Relaxed structures from a DFT study of the reaction SiH3Cl(g) → SiH3* + Cl* (dissociative adsorption) at neighbouring atoms of two dimers in one row (bare Ge and bare Ge) on otherwise H-covered Si(001)-2×1

They can include metastable forms and reference structures, such as a clean host or a free molecule. Learned potentials proposed many of the starting structures, and made any amorphous part.

A slab (ClGe2H49Si111), relaxed in r2SCAN+rVV10 with the first 64 atoms held:
163
Lattice="15.3748 0 0 0 15.3748 0 0 0 27.5" pbc="T T F"
H 1.922 0.789 6
H 5.766 0.789 6
H 9.609 0.789 6
H 13.453 0.789 6
H 1.922 3.055 6
H 5.766 3.055 6
H 9.609 3.055 6
H 13.453 3.055 6
H 1.922 4.633 6
H 5.766 4.633 6
H 9.609 4.633 6
H 13.453 4.633 6
H 1.922 6.899 6
H 5.766 6.899 6
H 9.609 6.899 6
H 13.453 6.899 6
H 1.922 8.476 6
H 5.766 8.476 6
H 9.609 8.476 6
H 13.453 8.476 6
H 1.922 10.742 6
H 5.766 10.742 6
H 9.609 10.742 6
H 13.453 10.742 6
H 1.922 12.32 6
H 5.766 12.32 6
H 9.609 12.32 6
H 13.453 12.32 6
H 1.922 14.586 6
H 5.766 14.586 6
H 9.609 14.586 6
H 13.453 14.586 6
Si 1.922 1.922 6.968
Si 5.766 1.922 6.968
Si 9.609 1.922 6.968
Si 13.453 1.922 6.968
Si 1.922 5.766 6.968
Si 5.766 5.766 6.968
Si 9.609 5.766 6.968
Si 13.453 5.766 6.968
Si 1.922 9.609 6.968
Si 5.766 9.609 6.968
Si 9.609 9.609 6.968
Si 13.453 9.609 6.968
Si 1.922 13.453 6.968
Si 5.766 13.453 6.968
Si 9.609 13.453 6.968
Si 13.453 13.453 6.968
Si 0 1.922 8.327
Si 3.844 1.922 8.327
Si 7.687 1.922 8.327
Si 11.531 1.922 8.327
Si 0 5.766 8.327
Si 3.844 5.766 8.327
Si 7.687 5.766 8.327
Si 11.531 5.766 8.327
Si 0 9.609 8.327
Si 3.844 9.609 8.327
Si 7.687 9.609 8.327
Si 11.531 9.609 8.327
Si 0 13.453 8.327
Si 3.844 13.453 8.327
Si 7.687 13.453 8.327
Si 11.531 13.453 8.327
Si 3.874 0.001 9.682
Si 7.655 -0.001 9.684
Si 11.567 0 9.682
Si 15.343 0 9.683
Si 3.873 3.843 9.681
Si 7.655 3.844 9.684
Si 11.567 3.844 9.682
Si 15.343 3.843 9.683
Si 3.875 7.686 9.682
Si 7.657 7.689 9.688
Si 11.562 7.688 9.688
Si 15.342 7.687 9.684
Si 3.874 11.532 9.682
Si 7.657 11.53 9.688
Si 11.562 11.53 9.688
Si 15.342 11.532 9.683
Si 1.921 0 10.958
Si 9.612 -0.001 10.955
Si 1.921 3.844 10.959
Si 9.612 3.843 10.955
Si 1.922 7.687 10.959
Si 9.609 7.692 10.971
Si 1.922 11.532 10.958
Si 9.609 11.528 10.971
Si 5.762 0.003 11.121
Si 13.455 0.001 11.123
Si 5.761 3.839 11.12
Si 13.456 3.842 11.123
Si 5.763 7.684 11.122
Si 13.455 7.686 11.126
Si 5.762 11.535 11.122
Si 13.455 11.533 11.125
Si 1.921 1.922 12.274
Si 9.611 1.921 12.27
Si 1.922 5.766 12.275
Si 9.614 5.767 12.278
Si 1.924 9.61 12.274
Si 9.633 9.609 12.307
Si 1.921 13.453 12.274
Si 9.613 13.451 12.278
Si 5.763 1.922 12.526
Si 13.454 1.922 12.526
Si 5.753 5.76 12.519
Si 13.457 5.761 12.524
Si 5.744 9.61 12.515
Si 13.465 9.61 12.525
Si 5.757 13.458 12.521
Si 13.454 13.457 12.525
Si 7.763 9.619 13.747
Si 0.109 1.922 13.767
Si 3.733 1.922 13.768
Si 7.797 1.921 13.76
Si 11.422 1.921 13.765
Si 7.779 5.721 13.75
Si 0.11 5.765 13.769
Si 3.732 5.765 13.771
Si 11.431 5.76 13.768
Si 0.115 9.609 13.769
Si 3.73 9.609 13.774
Si 11.457 9.613 13.789
Si 0.109 13.454 13.767
Si 3.732 13.455 13.768
Si 7.784 13.485 13.754
Si 11.428 13.455 13.769
Si 0.717 0.001 14.987
Si 3.125 0.002 14.988
Si 8.402 0.011 14.984
Si 10.81 0.001 14.987
Si 0.718 3.843 14.988
Si 3.126 3.842 14.99
Si 8.404 3.828 14.988
Si 10.812 3.841 14.988
Si 0.72 7.686 14.989
Si 3.129 7.686 14.995
Ge 8.408 7.681 14.955
Si 10.861 7.685 14.99
Si 0.717 11.533 14.988
Si 3.126 11.534 14.99
Ge 8.39 11.539 15.006
Si 10.85 11.536 14.996
H 5.976 9.669 16.205
H 0.181 0 16.381
H 3.661 0.002 16.381
H 7.861 0.007 16.375
H 11.344 0.004 16.381
H 0.18 3.842 16.381
H 3.662 3.842 16.383
H 7.861 3.833 16.378
H 11.347 3.838 16.382
H 0.181 7.688 16.381
H 3.666 7.688 16.388
H 11.369 7.67 16.393
H 0.181 11.532 16.381
H 3.659 11.536 16.385
H 11.382 11.55 16.39
H 8.25 9.574 17.086
Si 6.808 9.674 17.43
H 6.533 10.87 18.254
Cl 6.297 8.019 18.549

A slab (ClGe2H49Si111), relaxed in r2SCAN+rVV10 with the first 64 atoms held:
163
Lattice="15.3748 0 0 0 15.3748 0 0 0 27.5" pbc="T T F"
H 1.922 0.789 6
H 5.766 0.789 6
H 9.609 0.789 6
H 13.453 0.789 6
H 1.922 3.055 6
H 5.766 3.055 6
H 9.609 3.055 6
H 13.453 3.055 6
H 1.922 4.633 6
H 5.766 4.633 6
H 9.609 4.633 6
H 13.453 4.633 6
H 1.922 6.899 6
H 5.766 6.899 6
H 9.609 6.899 6
H 13.453 6.899 6
H 1.922 8.476 6
H 5.766 8.476 6
H 9.609 8.476 6
H 13.453 8.476 6
H 1.922 10.742 6
H 5.766 10.742 6
H 9.609 10.742 6
H 13.453 10.742 6
H 1.922 12.32 6
H 5.766 12.32 6
H 9.609 12.32 6
H 13.453 12.32 6
H 1.922 14.586 6
H 5.766 14.586 6
H 9.609 14.586 6
H 13.453 14.586 6
Si 1.922 1.922 6.968
Si 5.766 1.922 6.968
Si 9.609 1.922 6.968
Si 13.453 1.922 6.968
Si 1.922 5.766 6.968
Si 5.766 5.766 6.968
Si 9.609 5.766 6.968
Si 13.453 5.766 6.968
Si 1.922 9.609 6.968
Si 5.766 9.609 6.968
Si 9.609 9.609 6.968
Si 13.453 9.609 6.968
Si 1.922 13.453 6.968
Si 5.766 13.453 6.968
Si 9.609 13.453 6.968
Si 13.453 13.453 6.968
Si 0 1.922 8.327
Si 3.844 1.922 8.327
Si 7.687 1.922 8.327
Si 11.531 1.922 8.327
Si 0 5.766 8.327
Si 3.844 5.766 8.327
Si 7.687 5.766 8.327
Si 11.531 5.766 8.327
Si 0 9.609 8.327
Si 3.844 9.609 8.327
Si 7.687 9.609 8.327
Si 11.531 9.609 8.327
Si 0 13.453 8.327
Si 3.844 13.453 8.327
Si 7.687 13.453 8.327
Si 11.531 13.453 8.327
Si 3.881 0 9.687
Si 7.656 0 9.686
Si 11.563 0 9.685
Si 15.341 0 9.685
Si 3.869 3.842 9.677
Si 7.652 3.844 9.681
Si 11.567 3.844 9.681
Si 15.344 3.842 9.681
Si 3.878 7.689 9.684
Si 7.658 7.688 9.685
Si 11.568 7.688 9.683
Si 15.344 7.688 9.683
Si 3.873 11.534 9.681
Si 7.652 11.529 9.689
Si 11.557 11.527 9.692
Si 15.34 11.532 9.684
Si 1.92 3.842 10.958
Si 9.608 3.83 10.951
Si 1.924 7.69 10.958
Si 9.615 7.699 10.96
Si 1.92 11.535 10.956
Si 9.601 11.533 10.976
Si 1.923 15.373 10.957
Si 9.611 15.36 10.961
Si 5.756 3.832 11.112
Si 13.457 3.836 11.121
Si 5.77 7.7 11.125
Si 13.456 7.693 11.126
Si 5.756 11.547 11.122
Si 13.453 11.538 11.126
Si 5.769 15.367 11.131
Si 13.452 15.37 11.126
Si 1.922 1.919 12.273
Si 9.609 1.913 12.272
Si 1.922 5.766 12.271
Si 9.627 5.765 12.257
Si 1.924 9.613 12.273
Si 9.617 9.602 12.311
Si 1.923 13.454 12.277
Si 9.591 13.45 12.296
Si 5.765 1.921 12.525
Si 13.453 1.917 12.526
Si 5.735 5.759 12.497
Si 13.47 5.761 12.512
Si 5.762 9.627 12.521
Si 13.459 9.618 12.526
Si 5.792 13.455 12.547
Si 13.439 13.454 12.536
Si 7.764 5.69 13.716
Si 0.109 1.919 13.766
Si 3.735 1.919 13.766
Si 7.796 1.911 13.764
Si 11.422 1.908 13.766
Si 11.446 5.747 13.752
Si 0.114 5.765 13.768
Si 3.729 5.764 13.77
Si 0.113 9.615 13.767
Si 3.736 9.62 13.766
Si 11.447 9.667 13.791
Si 7.765 9.83 13.784
Si 7.81 13.392 13.811
Si 11.408 13.433 13.779
Si 0.105 13.453 13.764
Si 3.743 13.453 13.762
Ge 8.478 7.753 14.646
Si 10.907 7.696 14.946
Si 0.717 3.841 14.985
Si 3.125 3.839 14.986
Si 8.421 3.825 14.987
Si 10.826 3.836 14.983
Si 0.722 7.691 14.982
Si 3.132 7.694 14.982
Si 0.719 11.536 14.988
Si 3.128 11.539 14.989
Si 10.751 11.549 15.032
Si 0.719 15.372 14.986
Si 3.127 15.37 14.985
Si 8.388 15.357 14.974
Si 10.799 15.364 14.985
Ge 8.26 11.581 15.4
H 0.184 0.001 16.38
H 3.661 0.002 16.379
H 7.867 0.021 16.375
H 11.335 0.008 16.379
H 0.183 3.844 16.38
H 3.66 3.843 16.381
H 7.868 3.867 16.373
H 11.355 3.853 16.379
H 11.25 7.647 16.398
H 0.191 7.687 16.379
H 3.666 7.688 16.377
H 0.182 11.531 16.381
H 3.664 11.533 16.382
H 11.451 11.544 16.357
Cl 7.492 7.669 17.205
H 9.671 9.559 17.455
Si 8.567 9.095 18.311
H 7.613 10.154 18.68
H 9.068 8.366 19.495

A slab (ClGe2H49Si111), relaxed in r2SCAN+rVV10 with the first 64 atoms held:
163
Lattice="15.3748 0 0 0 15.3748 0 0 0 27.5" pbc="T T F"
H 1.922 0.789 6
H 5.766 0.789 6
H 9.609 0.789 6
H 13.453 0.789 6
H 1.922 3.055 6
H 5.766 3.055 6
H 9.609 3.055 6
H 13.453 3.055 6
H 1.922 4.633 6
H 5.766 4.633 6
H 9.609 4.633 6
H 13.453 4.633 6
H 1.922 6.899 6
H 5.766 6.899 6
H 9.609 6.899 6
H 13.453 6.899 6
H 1.922 8.476 6
H 5.766 8.476 6
H 9.609 8.476 6
H 13.453 8.476 6
H 1.922 10.742 6
H 5.766 10.742 6
H 9.609 10.742 6
H 13.453 10.742 6
H 1.922 12.32 6
H 5.766 12.32 6
H 9.609 12.32 6
H 13.453 12.32 6
H 1.922 14.586 6
H 5.766 14.586 6
H 9.609 14.586 6
H 13.453 14.586 6
Si 1.922 1.922 6.968
Si 5.766 1.922 6.968
Si 9.609 1.922 6.968
Si 13.453 1.922 6.968
Si 1.922 5.766 6.968
Si 5.766 5.766 6.968
Si 9.609 5.766 6.968
Si 13.453 5.766 6.968
Si 1.922 9.609 6.968
Si 5.766 9.609 6.968
Si 9.609 9.609 6.968
Si 13.453 9.609 6.968
Si 1.922 13.453 6.968
Si 5.766 13.453 6.968
Si 9.609 13.453 6.968
Si 13.453 13.453 6.968
Si 0 1.922 8.327
Si 3.844 1.922 8.327
Si 7.687 1.922 8.327
Si 11.531 1.922 8.327
Si 0 5.766 8.327
Si 3.844 5.766 8.327
Si 7.687 5.766 8.327
Si 11.531 5.766 8.327
Si 0 9.609 8.327
Si 3.844 9.609 8.327
Si 7.687 9.609 8.327
Si 11.531 9.609 8.327
Si 0 13.453 8.327
Si 3.844 13.453 8.327
Si 7.687 13.453 8.327
Si 11.531 13.453 8.327
Si 3.875 0.001 9.682
Si 7.656 -0.001 9.684
Si 11.567 0 9.681
Si 15.343 0.001 9.682
Si 3.875 3.843 9.681
Si 7.655 3.844 9.684
Si 11.567 3.843 9.68
Si 15.344 3.843 9.682
Si 3.875 7.687 9.683
Si 7.657 7.689 9.688
Si 11.56 7.689 9.688
Si 15.342 7.687 9.683
Si 3.875 11.532 9.683
Si 7.656 11.529 9.688
Si 11.559 11.53 9.688
Si 15.341 11.532 9.683
Si 1.922 0.001 10.958
Si 9.613 -0.001 10.954
Si 1.923 3.844 10.959
Si 9.614 3.842 10.953
Si 1.921 7.687 10.958
Si 9.607 7.694 10.974
Si 1.921 11.533 10.957
Si 9.606 11.527 10.974
Si 5.762 0.003 11.121
Si 13.456 0.002 11.122
Si 5.762 3.84 11.121
Si 13.456 3.84 11.12
Si 5.763 7.686 11.125
Si 13.454 7.686 11.124
Si 5.763 11.533 11.125
Si 13.453 11.534 11.124
Si 1.922 1.922 12.275
Si 9.612 1.921 12.268
Si 1.922 5.766 12.275
Si 9.616 5.765 12.274
Si 1.919 9.611 12.272
Si 9.619 9.61 12.314
Si 1.92 13.454 12.274
Si 9.613 13.453 12.279
Si 5.764 1.922 12.526
Si 13.453 1.922 12.525
Si 5.758 5.761 12.521
Si 13.456 5.759 12.52
Si 5.75 9.609 12.524
Si 13.458 9.61 12.521
Si 5.758 13.458 12.522
Si 13.454 13.458 12.523
Si 7.787 5.726 13.747
Si 0.108 1.922 13.767
Si 3.734 1.922 13.768
Si 7.798 1.921 13.759
Si 11.421 1.921 13.764
Si 0.106 5.762 13.765
Si 3.733 5.763 13.771
Si 11.432 5.759 13.765
Si 0.107 9.612 13.764
Si 3.726 9.612 13.77
Si 7.762 9.612 13.775
Si 11.451 9.613 13.787
Si 0.107 13.456 13.765
Si 3.732 13.455 13.768
Si 7.784 13.488 13.753
Si 11.429 13.457 13.769
Si 0.716 0.001 14.987
Si 3.124 0.001 14.989
Si 8.403 0.012 14.984
Si 10.812 0.002 14.987
Si 0.715 3.843 14.988
Si 3.124 3.842 14.99
Si 8.405 3.83 14.983
Si 10.813 3.841 14.986
Si 0.704 7.687 14.982
Si 3.11 7.688 14.979
Ge 8.418 7.668 14.981
Si 10.869 7.682 14.992
Si 0.712 11.533 14.985
Si 3.12 11.535 14.989
Ge 8.405 11.548 15.002
Si 10.859 11.537 14.998
H 5.776 9.486 16.155
H 0.179 0 16.38
H 3.66 0 16.382
H 7.861 0.011 16.375
H 11.347 0.008 16.381
H 0.179 3.844 16.381
H 3.659 3.843 16.384
H 7.862 3.836 16.373
H 11.347 3.839 16.38
H 0.175 7.688 16.378
H 3.625 7.692 16.385
H 11.394 7.667 16.388
H 0.175 11.531 16.379
H 3.653 11.533 16.384
H 11.391 11.55 16.392
H 6.098 7.377 17.342
Si 6.038 8.848 17.465
Cl 7.861 9.523 18.15
H 5.005 9.252 18.444

A slab (ClGe2H49Si111), relaxed in r2SCAN+rVV10 with the first 64 atoms held:
163
Lattice="15.3748 0 0 0 15.3748 0 0 0 27.5" pbc="T T F"
H 1.922 0.789 6
H 5.766 0.789 6
H 9.609 0.789 6
H 13.453 0.789 6
H 1.922 3.055 6
H 5.766 3.055 6
H 9.609 3.055 6
H 13.453 3.055 6
H 1.922 4.633 6
H 5.766 4.633 6
H 9.609 4.633 6
H 13.453 4.633 6
H 1.922 6.899 6
H 5.766 6.899 6
H 9.609 6.899 6
H 13.453 6.899 6
H 1.922 8.476 6
H 5.766 8.476 6
H 9.609 8.476 6
H 13.453 8.476 6
H 1.922 10.742 6
H 5.766 10.742 6
H 9.609 10.742 6
H 13.453 10.742 6
H 1.922 12.32 6
H 5.766 12.32 6
H 9.609 12.32 6
H 13.453 12.32 6
H 1.922 14.586 6
H 5.766 14.586 6
H 9.609 14.586 6
H 13.453 14.586 6
Si 1.922 1.922 6.968
Si 5.766 1.922 6.968
Si 9.609 1.922 6.968
Si 13.453 1.922 6.968
Si 1.922 5.766 6.968
Si 5.766 5.766 6.968
Si 9.609 5.766 6.968
Si 13.453 5.766 6.968
Si 1.922 9.609 6.968
Si 5.766 9.609 6.968
Si 9.609 9.609 6.968
Si 13.453 9.609 6.968
Si 1.922 13.453 6.968
Si 5.766 13.453 6.968
Si 9.609 13.453 6.968
Si 13.453 13.453 6.968
Si 0 1.922 8.327
Si 3.844 1.922 8.327
Si 7.687 1.922 8.327
Si 11.531 1.922 8.327
Si 0 5.766 8.327
Si 3.844 5.766 8.327
Si 7.687 5.766 8.327
Si 11.531 5.766 8.327
Si 0 9.609 8.327
Si 3.844 9.609 8.327
Si 7.687 9.609 8.327
Si 11.531 9.609 8.327
Si 0 13.453 8.327
Si 3.844 13.453 8.327
Si 7.687 13.453 8.327
Si 11.531 13.453 8.327
Si 3.874 0.001 9.682
Si 7.655 -0.001 9.684
Si 11.567 0 9.681
Si 15.343 0.001 9.683
Si 3.874 3.843 9.681
Si 7.655 3.844 9.684
Si 11.567 3.844 9.681
Si 15.343 3.843 9.683
Si 3.875 7.686 9.683
Si 7.657 7.689 9.688
Si 11.561 7.688 9.688
Si 15.342 7.687 9.684
Si 3.875 11.532 9.682
Si 7.657 11.53 9.688
Si 11.56 11.53 9.688
Si 15.342 11.532 9.683
Si 1.921 0.001 10.958
Si 9.613 -0.001 10.955
Si 1.921 3.844 10.958
Si 9.613 3.844 10.955
Si 1.922 7.687 10.959
Si 9.608 7.691 10.972
Si 1.921 11.532 10.958
Si 9.607 11.526 10.973
Si 5.762 0.003 11.121
Si 13.455 0.002 11.123
Si 5.762 3.84 11.12
Si 13.456 3.842 11.123
Si 5.763 7.685 11.123
Si 13.454 7.686 11.126
Si 5.762 11.534 11.123
Si 13.454 11.533 11.126
Si 1.922 1.922 12.274
Si 9.611 1.921 12.269
Si 1.921 5.766 12.275
Si 9.613 5.767 12.278
Si 1.923 9.61 12.274
Si 9.629 9.608 12.31
Si 1.92 13.453 12.274
Si 9.612 13.451 12.279
Si 5.763 1.922 12.526
Si 13.453 1.922 12.526
Si 5.755 5.76 12.521
Si 13.456 5.761 12.525
Si 5.746 9.61 12.518
Si 13.463 9.609 12.525
Si 5.757 13.458 12.521
Si 13.454 13.457 12.524
Si 0.109 1.922 13.767
Si 3.733 1.923 13.768
Si 7.797 1.921 13.76
Si 11.421 1.922 13.765
Si 7.781 5.725 13.751
Si 0.11 5.765 13.768
Si 3.731 5.766 13.771
Si 11.429 5.762 13.768
Si 0.113 9.609 13.768
Si 3.729 9.609 13.775
Si 7.763 9.615 13.755
Si 11.454 9.611 13.79
Si 0.108 13.455 13.766
Si 3.731 13.455 13.769
Si 7.783 13.486 13.754
Si 11.428 13.455 13.769
Si 0.716 0.001 14.987
Si 3.125 0.002 14.988
Si 8.402 0.011 14.985
Si 10.811 0.002 14.987
Si 0.717 3.844 14.988
Si 3.126 3.843 14.99
Si 8.403 3.829 14.987
Si 10.811 3.841 14.988
Si 0.719 7.687 14.989
Si 3.128 7.687 14.995
Ge 8.402 7.679 14.975
Si 10.858 7.684 14.994
Si 0.715 11.533 14.987
Si 3.123 11.534 14.99
Ge 8.393 11.541 15.002
Si 10.851 11.535 14.997
H 5.941 9.746 16.151
H 0.18 0 16.38
H 3.661 0.001 16.382
H 7.861 0.009 16.376
H 11.345 0.006 16.381
H 0.18 3.843 16.381
H 3.662 3.843 16.383
H 7.861 3.833 16.377
H 11.347 3.838 16.381
H 0.179 7.688 16.381
H 3.665 7.689 16.388
H 11.377 7.669 16.393
H 0.178 11.532 16.38
H 3.654 11.537 16.386
H 11.382 11.55 16.391
H 8.159 9.592 17.16
Si 6.716 9.835 17.41
H 6.483 11.128 18.089
Cl 6.034 8.345 18.662
